Relaxed structures: Fd-3m LaNi2(110) on Pnma Ru2Si(010)

1 cell of LaNi2(110) on 1 of Ru2Si(010), with [1-10] along [100]; the film is strained by +2.2% and +1.5% in the plane and −2.0% along its normal. The learned potential PET-MAD placed the film on the substrate, for up to three pairs of terminations. DFT then relaxed up to 6 Å on each side of the interface, with the rest of the substrate held and the rest of the film rigid, and the same atoms of each slab alone.

The interface (10 La, 20 Ni, 24 Ru and 12 Si atoms), relaxed in r2SCAN+rVV10:
66
Lattice="5.2604 0 0 0 7.3835 0 0 0 38.4" pbc="T T F"
Si 1.03 0.624 7.706
Ru 3.557 0.62 7.69
Ru 0.928 3.071 7.69
Si 3.659 3.068 7.707
Ru 2.707 5.284 7.793
Ru 0.078 5.795 7.792
Ru 5.183 1.59 9.744
Ru 2.554 2.105 9.744
Ru 4.405 4.209 9.667
Si 1.564 4.337 9.662
Si 4.193 6.739 9.662
Ru 1.772 6.87 9.67
Ru 3.495 0.469 11.699
Si 1.075 0.735 11.689
Si 3.705 2.959 11.689
Ru 0.864 3.223 11.699
Ru 2.728 5.239 11.675
Ru 0.098 5.837 11.675
Ru 5.181 1.568 13.682
Ru 2.551 2.124 13.681
Ru 4.396 4.177 13.687
Si 1.589 4.416 13.691
Si 4.22 6.66 13.691
Ru 1.765 6.899 13.687
Ru 3.51 0.508 15.697
Si 1.044 0.726 15.677
Si 3.675 2.965 15.677
Ru 0.88 3.183 15.697
Ru 2.717 5.27 15.673
Ru 0.087 5.805 15.673
Ru 4.376 4.174 17.649
Si 1.585 4.436 17.618
Si 4.215 6.639 17.617
Ru 1.746 6.901 17.65
Ru 5.17 1.536 17.722
Ru 2.54 2.156 17.723
Ni 3.494 0.376 19.432
Ni 0.864 3.315 19.432
La 3.475 4.495 20.13
La 0.845 6.579 20.13
Ni 2.176 1.842 20.669
Ni 4.807 1.848 20.67
Ni 0.859 3.758 21.797
Ni 3.489 7.315 21.797
La 0.847 0.868 22.991
La 3.476 2.819 22.989
Ni 2.198 5.535 22.956
Ni 4.828 5.537 22.955
Ni 0.884 3.703 24.279
Ni 3.513 7.369 24.28
Ni 4.848 1.839 25.517
Ni 2.213 1.851 25.517
La 3.534 4.637 25.516
La 0.9 6.434 25.519
Ni 0.906 3.745 26.782
Ni 3.535 7.327 26.783
La 0.913 0.913 27.92
La 3.541 2.772 27.919
Ni 2.219 5.534 28.182
Ni 4.85 5.539 28.183
Ni 0.908 3.796 29.338
Ni 3.538 7.273 29.342
Ni 2.219 1.844 30.215
Ni 4.851 1.838 30.213
La 3.54 4.314 30.706
La 0.912 6.772 30.724

The strained slab of Fd-3m LaNi2(110) alone (10 La and 20 Ni atoms), relaxed in r2SCAN+rVV10:
30
Lattice="5.2604 0 0 0 7.3835 0 0 0 25.6" pbc="T T F"
La 1.603 1.051 6.714
La 4.48 5.286 7.708
Ni 3.676 0.997 8.011
Ni 2.337 3.186 8.045
Ni 5.119 2.746 8.054
Ni 1.935 5.69 8.584
Ni 0.859 3.945 9.797
Ni 3.385 7.087 9.845
La 0.763 0.73 10.29
La 3.408 2.869 10.575
Ni 2.114 5.529 11.046
Ni 4.764 5.516 11.016
Ni 3.449 0.071 12.172
Ni 0.779 3.585 12.152
Ni 2.117 1.848 13.35
Ni 4.752 1.836 13.349
La 3.437 4.634 13.348
La 0.803 6.431 13.352
Ni 0.809 3.742 14.615
Ni 3.438 7.324 14.616
La 0.816 0.911 15.753
La 3.445 2.769 15.752
Ni 2.123 5.532 16.015
Ni 4.753 5.536 16.015
Ni 0.811 3.793 17.171
Ni 3.441 7.271 17.174
Ni 2.123 1.841 18.047
Ni 4.754 1.835 18.046
La 3.443 4.311 18.539
La 0.815 6.769 18.557

The interface (10 La, 20 Ni, 24 Ru and 12 Si atoms), relaxed in r2SCAN+rVV10:
66
Lattice="5.2604 0 0 0 7.3835 0 0 0 36" pbc="T T F"
Ru 3.557 0.62 6.542
Ru 0.928 3.071 6.542
Si 1.03 0.624 6.558
Si 3.659 3.068 6.559
Ru 2.707 5.284 6.645
Ru 0.078 5.795 6.644
Ru 4.405 4.209 8.519
Si 1.564 4.337 8.514
Si 4.193 6.739 8.514
Ru 1.772 6.87 8.521
Ru 5.183 1.59 8.596
Ru 2.554 2.105 8.596
Si 1.075 0.735 10.541
Si 3.705 2.959 10.541
Ru 2.728 5.239 10.527
Ru 0.098 5.837 10.527
Ru 3.495 0.469 10.551
Ru 0.864 3.223 10.551
Ru 4.392 4.22 12.54
Si 1.605 4.409 12.538
Si 4.235 6.666 12.538
Ru 1.762 6.856 12.54
Ru 5.203 1.568 12.556
Ru 2.573 2.124 12.556
Ru 3.51 0.449 14.515
Si 1.15 0.672 14.495
Si 3.78 3.019 14.495
Ru 0.88 3.243 14.514
Ru 2.761 5.285 14.591
Ru 0.13 5.79 14.592
Ru 5.088 1.468 16.305
Ru 2.457 2.221 16.305
Si 1.484 4.596 16.482
Si 4.113 6.478 16.483
Ru 4.31 4.06 16.764
Ru 1.68 7.013 16.766
Ni 2.952 5.469 18.415
Ni 0.322 5.603 18.415
La 3.98 0.976 18.686
La 1.35 2.717 18.687
Ni 4.211 3.733 19.834
Ni 1.581 7.337 19.833
La 1.696 4.672 21.058
La 4.326 6.396 21.051
Ni 0.324 1.846 21.151
Ni 2.954 1.839 21.152
Ni 4.303 3.698 22.339
Ni 1.674 7.37 22.339
La 4.311 0.942 23.588
La 1.677 2.739 23.591
Ni 0.365 5.527 23.589
Ni 2.99 5.539 23.589
Ni 4.307 3.691 24.849
Ni 1.677 7.374 24.851
Ni 0.358 1.843 26.157
Ni 2.991 1.841 26.156
La 1.68 4.537 26.154
La 4.311 6.526 26.154
Ni 1.676 0.104 27.262
Ni 4.307 3.58 27.264
Ni 0.364 5.538 28.466
Ni 2.989 5.537 28.468
La 4.308 0.641 29.268
La 1.682 3.049 29.272
Ni 4.309 3.747 29.512
Ni 1.682 7.337 29.513

The strained slab of Fd-3m LaNi2(110) alone (10 La and 20 Ni atoms), relaxed in r2SCAN+rVV10:
30
Lattice="5.2604 0 0 0 7.3835 0 0 0 25.6" pbc="T T F"
La 4.124 0.561 7.191
La 1.495 3.104 7.182
Ni 0.366 5.546 7.763
Ni 2.993 5.496 7.764
Ni 1.667 0.087 8.598
Ni 4.297 3.571 8.594
Ni 0.358 1.829 9.744
Ni 2.989 1.826 9.744
La 1.711 4.556 10.03
La 4.341 6.473 10.032
Ni 1.686 0.041 11.17
Ni 4.316 3.614 11.171
La 4.305 0.929 12.443
La 1.671 2.726 12.446
Ni 0.359 5.514 12.444
Ni 2.985 5.526 12.444
Ni 4.301 3.678 13.703
Ni 1.671 7.361 13.706
Ni 0.353 1.83 15.011
Ni 2.986 1.828 15.011
La 1.675 4.524 15.009
La 4.305 6.513 15.008
Ni 1.671 0.091 16.117
Ni 4.301 3.567 16.119
Ni 0.358 5.525 17.321
Ni 2.983 5.524 17.323
La 4.302 0.628 18.123
La 1.676 3.036 18.127
Ni 4.304 3.734 18.367
Ni 1.677 7.324 18.367
